Relaxed structures: amorphous Fe68B22P10

A learned potential made each cell by melting and quenching, and DFT then relaxed it at 0 K.

A cell of the glass, with its volume free (22 B, 68 Fe and 10 P atoms), relaxed in r2SCAN:
100
Lattice="10.0956 0 0 0 10.0956 0 0 0 10.0956" pbc="T T T"
P 9.719 8.243 0.045
Fe 8.232 4.97 0.05
Fe 7.546 7.477 0.101
B 2.865 9.307 0.369
Fe 6.133 3.878 0.609
Fe 1.808 7.483 0.651
Fe 0.935 9.919 0.853
Fe 1.201 2.383 1.107
Fe 4.579 8.137 1.091
P 9.284 1.267 1.232
Fe 3.647 3.82 1.252
Fe 6.463 9.688 1.364
Fe 3.267 1.209 1.553
Fe 1.342 4.812 1.561
P 8.006 3.177 1.684
P 3.383 6.295 1.747
Fe 5.749 1.902 1.795
Fe 9.336 6.636 1.781
Fe 8.85 9.32 1.799
Fe 6.236 6.153 1.852
B 7.386 7.95 2.186
B 5.206 4.257 2.517
B 0.529 8.505 2.489
Fe 2.575 9.039 2.498
Fe 0.669 0.668 3.075
Fe 1.426 6.704 3.059
Fe 4.925 0 3.232
Fe 8.068 1.335 3.223
B 7.433 9.426 3.297
Fe 1.846 2.802 3.376
Fe 9.515 3.612 3.372
Fe 6.887 3.611 3.506
Fe 3.344 4.914 3.457
B 2.905 0.893 3.601
Fe 4.289 2.635 3.587
P 7.979 5.793 3.633
Fe 8.967 7.909 3.722
B 1.29 4.744 3.876
Fe 3.779 7.447 3.907
Fe 6.203 7.924 3.923
B 6.108 1.828 4.053
Fe 5.758 5.482 4.271
B 3.144 9.495 4.492
B 9.794 1.826 4.606
Fe 1.212 8.476 4.577
Fe 9.986 6.003 4.79
Fe 9.041 9.918 4.967
Fe 6.525 0.158 5.089
B 4.711 8.988 5.211
Fe 1.629 0.937 5.336
B 4.203 4.886 5.34
Fe 4.221 1.047 5.502
Fe 0.413 3.597 5.515
Fe 2.346 5.853 5.48
Fe 7.88 2.202 5.597
Fe 2.955 3.269 5.668
Fe 5.631 3.266 5.698
Fe 8.054 4.586 5.656
Fe 7.632 7.094 5.705
B 9.55 7.943 5.698
B 6.194 8.512 6.046
Fe 4.724 7.008 6.178
Fe 2.889 8.571 6.409
P 0.667 9.33 6.633
B 9.85 5.26 6.686
P 6.229 5.468 6.79
Fe 9.767 1.224 6.854
Fe 0.818 6.997 6.912
B 6.289 1.549 6.952
Fe 7.547 9.938 7.193
P 1.453 2.585 7.262
Fe 5.052 9.747 7.315
Fe 4.157 4.761 7.412
B 3.013 6.512 7.423
Fe 2.66 0.669 7.659
Fe 9.244 3.574 7.692
B 7.993 1.809 7.805
Fe 4.522 2.288 7.778
Fe 1.57 4.83 7.752
Fe 6.49 7.616 7.845
Fe 8.172 5.841 7.948
Fe 8.998 8.201 7.892
Fe 6.678 3.602 8.035
B 1.934 6.927 8.679
Fe 1.285 8.916 8.739
Fe 3.841 8.048 8.763
Fe 0.47 1.499 9.083
Fe 6.411 1.401 9.156
Fe 2.701 2.865 9.241
B 4.607 3.949 9.287
P 6.184 9.186 9.307
Fe 8.54 0.062 9.438
Fe 5.781 5.828 9.352
Fe 0.129 6.196 9.384
Fe 4.318 0.352 9.636
Fe 3.173 5.583 9.594
B 2.274 0.737 9.746
Fe 8.471 2.578 9.722
P 0.395 3.935 9.68
B 4.668 2.357 10.071

A cell of the glass, with its volume free (22 B, 68 Fe and 10 P atoms), relaxed in r2SCAN:
100
Lattice="10.1123 0 0 0 10.1123 0 0 0 10.1123" pbc="T T T"
Fe 5.369 3.534 0.438
P 4.077 8.692 0.441
Fe 9.842 0.706 0.478
P 7.942 9.393 0.48
Fe 7.556 6.621 0.843
B 8.857 2.583 0.924
Fe 1.774 5.654 0.915
Fe 0.787 3.211 1.134
Fe 5.017 6.747 1.095
Fe 1.54 8.398 1.077
P 9.903 6.679 1.187
Fe 3.104 2.477 1.378
P 5.425 1.589 1.732
P 3.851 4.945 1.681
Fe 6.05 9.032 1.684
Fe 9.147 4.615 2.048
Fe 9.486 8.765 2.003
Fe 1.447 0.797 2.134
Fe 3.76 0.007 2.151
Fe 7.232 2.841 2.217
Fe 7.775 0.564 2.329
Fe 6.725 5.076 2.701
B 6.285 7.151 2.691
Fe 3.343 7.751 2.666
Fe 9.531 2.102 2.818
Fe 8.446 6.927 3.043
Fe 4.793 3.425 3.114
B 1.381 2.639 3.182
Fe 2.214 4.562 3.188
Fe 0.825 6.696 3.281
P 9.637 0.014 3.709
Fe 4.56 6.009 3.672
Fe 1.56 9.074 3.651
Fe 5.655 1.088 3.87
B 8.419 3.421 3.907
Fe 3.157 1.785 4.022
B 0.14 3.632 4.049
Fe 5.38 8.598 4.002
B 3.603 9.693 4.117
B 6.669 3.275 4.171
Fe 7.769 8.937 4.162
Fe 8.982 5.253 4.51
B 2.688 6.229 4.532
B 5.642 4.633 4.676
Fe 6.658 6.56 4.741
Fe 0.624 1.507 4.944
Fe 7.856 1.573 4.917
B 1.649 3.325 4.967
Fe 3.464 4.357 5.249
Fe 3.618 7.882 5.327
B 6.353 9.881 5.258
Fe 0.965 5.348 5.394
P 1.325 7.622 5.522
Fe 2.225 0.014 5.669
Fe 5.356 2.8 5.743
Fe 8.747 7.149 5.848
Fe 4.474 0.185 5.985
Fe 7.404 4.378 6.003
Fe 10.004 9.417 6.016
Fe 9.67 3.221 6.191
B 6.285 1.053 6.439
Fe 2.761 2.248 6.468
Fe 5.2 5.731 6.529
Fe 6.152 8.034 6.535
Fe 7.785 9.791 6.596
B 9.334 1.189 6.666
B 9.36 5.252 6.768
Fe 2.783 6.123 7.033
B 4.212 7.543 7.309
P 4.007 3.902 7.428
Fe 2.367 8.701 7.397
Fe 7.692 2.184 7.53
Fe 1.357 4.14 7.474
Fe 0.43 6.89 7.604
B 8.539 8.17 7.62
B 3.21 0.615 7.76
Fe 1.026 1.005 7.833
Fe 5.029 1.819 7.889
B 8.517 4.13 7.912
Fe 7.817 6.187 8.015
B 6.521 0.4 8.207
Fe 6.213 4.009 8.183
Fe 4.647 9.269 8.224
Fe 8.809 0.126 8.546
B 1.754 5.729 8.871
Fe 6.789 8.44 8.878
P 0.781 8.997 8.898
Fe 2.905 2.5 8.985
Fe 9.726 2.689 9.035
Fe 3.066 7.302 9.169
Fe 3.636 4.885 9.406
Fe 9.847 5.286 9.395
B 1.533 4.101 9.548
P 6.022 5.831 9.452
Fe 9.196 7.916 9.56
Fe 2.502 0.01 9.703
Fe 4.797 0.758 9.928
Fe 7.18 1.635 9.968
B 1.439 1.68 10.092
Fe 7.771 4.194 10.066

A cell of the glass, with its volume free (22 B, 68 Fe and 10 P atoms), relaxed in r2SCAN:
100
Lattice="10.1127 0 0 0 10.1127 0 0 0 10.1127" pbc="T T T"
P 2.624 6.275 0.065
B 5.889 8.895 0.166
Fe 9.939 8.049 0.352
Fe 2.183 8.695 0.441
Fe 0.581 2.821 0.616
P 8.756 9.928 0.64
Fe 8.489 5.914 0.766
B 6.826 2.505 0.861
Fe 4.773 2.817 0.949
Fe 5.936 6.87 0.851
Fe 2.616 4.231 1.095
Fe 6.517 0.563 1.187
B 10.078 4.671 1.428
B 2.886 0.108 1.452
Fe 6.451 4.575 1.477
Fe 0.667 0.258 1.577
Fe 8.539 3.275 1.798
Fe 7.41 8.559 1.831
Fe 1.276 6.325 1.923
Fe 4.66 8.842 1.859
Fe 2.291 1.975 2.134
Fe 4.083 6.134 2.068
B 0.965 8.438 2.126
B 7.39 6.564 2.434
Fe 4.376 0.98 2.538
B 5.908 7.481 2.825
Fe 9.366 7.634 2.757
Fe 8.577 0.78 2.949
Fe 6.263 2.288 2.919
Fe 0.945 3.918 3.123
B 2.623 5.14 3.105
Fe 2.659 9.077 3.145
Fe 8.963 5.374 3.213
Fe 3.853 3.419 3.377
P 0.518 1.659 3.504
Fe 5.973 5.493 3.585
B 2.809 6.945 3.588
B 1.155 7.658 3.693
Fe 6.35 9.754 3.746
B 8.483 9.082 3.817
P 7.466 3.789 3.854
B 4.27 9.914 4.075
Fe 4.608 7.844 4.331
Fe 0.501 9.553 4.328
Fe 7.327 7.499 4.372
B 4.858 1.666 4.482
Fe 2.669 1.164 4.598
Fe 9.324 3.07 4.628
Fe 1.397 5.862 4.558
Fe 3.817 5.514 4.802
Fe 7.319 1.595 5.132
B 9.916 4.948 5.067
Fe 9.624 7.306 5.167
Fe 5.739 3.679 5.333
B 3.741 2.738 5.458
Fe 7.948 5.241 5.648
Fe 2.248 7.955 5.623
P 5.844 6.315 5.65
Fe 8.536 9.655 5.736
Fe 1.657 3.685 5.8
Fe 0.332 1.356 5.891
Fe 4.025 9.722 6.072
B 1.894 10.012 6.149
P 6.376 9.761 6.155
B 9.509 4.004 6.486
Fe 5.229 1.687 6.619
P 2.515 5.839 6.629
Fe 4.053 4.178 6.918
Fe 0.35 5.767 6.957
Fe 7.367 7.614 7.046
Fe 0.352 8.893 7.016
Fe 2.565 1.77 7.093
Fe 7.751 3.063 7.065
Fe 4.318 7.196 7.165
P 8.944 1.25 7.519
Fe 6.215 5.28 7.544
B 5.82 3.318 7.699
B 4.274 0.718 8.065
Fe 2.762 9.404 8.114
Fe 0.143 3.139 8.198
Fe 5.603 9.17 8.159
Fe 8.561 5.203 8.256
Fe 1.755 7.291 8.348
P 9.515 7.332 8.359
Fe 2.229 4.382 8.483
Fe 8.557 9.507 8.489
B 5.769 6.96 8.728
Fe 4.211 2.68 8.836
Fe 6.317 1.415 8.861
Fe 0.675 0.464 9.13
P 2.162 2.208 9.394
Fe 7.046 3.737 9.423
B 6.786 5.737 9.516
Fe 7.541 7.792 9.505
Fe 4.64 5.117 9.554
Fe 4.142 7.815 9.64
Fe 0.488 5.508 9.68
Fe 8.581 1.838 9.847
B 9.154 3.968 9.948
Fe 4.278 0.285 10.068

A cell of the glass, with its volume free (22 B, 68 Fe and 10 P atoms), relaxed in r2SCAN:
100
Lattice="10.1185 0 0 0 10.1185 0 0 0 10.1185" pbc="T T T"
B 2.29 2.527 0.013
B 8.477 7.151 0.013
Fe 5.188 7.712 0.02
B 8.397 8.913 0.249
Fe 10.09 0.071 0.276
Fe 2.657 7.235 0.288
B 6.657 9.455 0.403
B 8.857 4.18 0.524
Fe 4.593 5.151 0.464
B 3.735 9.19 0.464
Fe 6.249 1.571 0.713
Fe 8.626 1.966 0.772
Fe 0.202 7.648 0.912
B 4.95 3.176 1.212
Fe 3.772 1.215 1.254
Fe 7.213 7.828 1.466
Fe 1.213 1.664 1.603
Fe 0.828 5.13 1.569
B 2.907 5.635 1.637
Fe 2.103 9.291 1.645
Fe 2.961 3.531 1.714
Fe 6.91 3.953 1.733
Fe 8.658 5.861 1.749
P 6.016 6.164 1.759
Fe 5.259 9.589 1.93
Fe 7.808 10.074 2.14
B 1.807 6.99 2.185
Fe 9.467 3.433 2.29
Fe 4.045 7.427 2.383
Fe 10.1 9.257 2.89
P 9.514 1.295 3.037
Fe 4.651 4.875 2.968
B 2.937 1.793 3.116
Fe 7.389 2.12 3.207
Fe 4.974 2.325 3.181
B 8.331 4.511 3.501
P 8.143 8.214 3.465
B 6.046 0.506 3.598
Fe 1.276 3.025 3.627
Fe 10.098 6.854 3.594
B 0.048 4.732 3.742
Fe 2.277 5.491 3.674
Fe 7.179 6.236 3.669
B 3.26 3.529 3.767
Fe 2.214 8.209 3.798
Fe 3.979 10.031 4.046
Fe 1.517 0.576 4.096
Fe 6.646 3.985 4.591
Fe 5.856 8.578 4.655
Fe 7.754 0.118 4.762
B 0.56 8.667 4.813
Fe 9.144 2.877 4.857
Fe 3.94 7.02 4.954
Fe 3.038 2.147 5.253
Fe 4.385 4.308 5.288
Fe 8.949 5.321 5.415
Fe 5.866 1.784 5.498
P 5.979 6.009 5.499
B 0.942 2.195 5.638
Fe 1.203 4.262 5.63
Fe 9.946 0.285 5.673
Fe 1.28 6.764 5.735
Fe 7.935 7.726 5.79
Fe 2.162 9.047 6.079
B 1.804 0.875 6.347
B 4.215 8.801 6.274
P 7.636 3.571 6.631
B 3.123 7.398 6.801
Fe 2.974 5.299 6.935
Fe 8.077 1.427 6.981
P 4.23 2.931 7.046
Fe 6.08 9.704 6.97
Fe 3.786 0.635 7.127
P 8.483 9.419 7.145
P 9.597 6.644 7.183
Fe 9.839 2.953 7.276
Fe 5.363 7.241 7.252
Fe 7.516 5.74 7.492
Fe 2.095 2.471 7.834
P 1.026 4.624 7.911
Fe 0.586 0.326 8.005
Fe 6.034 1.998 8.138
Fe 5.455 4.593 8.099
Fe 1.55 7.007 8.258
Fe 3.369 8.7 8.469
P 3.93 6.295 8.743
Fe 9.566 8.284 8.744
Fe 7.066 8.095 8.758
B 9.316 1.706 8.878
Fe 7.888 3.349 8.989
Fe 7.804 0.374 9.148
Fe 5.099 0.037 9.313
Fe 9.631 5.617 9.332
Fe 4.13 2.704 9.369
Fe 2.423 0.562 9.541
B 1.344 8.79 9.497
Fe 2.405 4.682 9.673
Fe 0.395 3.171 9.78
B 5.976 3.564 9.902
Fe 7.066 5.572 9.853
